Relaxed crystal structures

Tl2MnSiSe4 (I-42m), relaxed in r2SCAN:
{"group": "I-42m", "cell": {"a": 8.112, "c": 6.515}, "sites": [["Tl", "4c", 0, 0.5, 0], ["Mn", "2a", 0, 0, 0], ["Si", "2b", 0, 0, 0.5], ["Se", "8i", 0.1572, 0.1572, 0.2818]]}

Rb3MnFeSe4 (Cmm2), relaxed in r2SCAN:
{"group": "Cmm2", "cell": {"a": 7.933, "b": 13.318, "c": 5.686}, "sites": [["Rb", "2a", 0, 0, 0], ["Rb", "4c", 0.25, 0.25, 0.4925], ["Mn", "2b", 0, 0.5, 0.2419], ["Fe", "2b", 0, 0.5, 0.7467], ["Se", "4d", 0.2514, 0, 0.504], ["Se", "4e", 0, 0.3502, 0.9842]]}

Mn3FeAsSe3 (Cm), relaxed in r2SCAN:
{"group": "Cm", "cell": {"a": 8.253, "b": 8.19, "c": 5.658, "beta": 89.46}, "sites": [["Fe", "2a", 0.245, 0, 0.005], ["Mn", "2a", 0.7517, 0, 0.0144], ["Mn", "4b", -0.0011, 0.246, 0.005], ["As", "2a", 0.0123, 0, 0.2568], ["Se", "2a", 0.4861, 0, 0.2533], ["Se", "4b", 0.2502, 0.2428, 0.7558]]}

CsMnFeSe3 (C2221), relaxed in r2SCAN:
{"group": "C222_1", "cell": {"a": 10.126, "b": 12.22, "c": 5.816}, "sites": [["Cs", "4b", 0, 0.6667, 0.25], ["Fe", "4a", 0.1451, 0, 0], ["Mn", "4a", 0.8521, 0, 0], ["Se", "4b", 0, 0.1147, 0.25], ["Se", "8c", 0.2734, 0.8895, 0.2382]]}
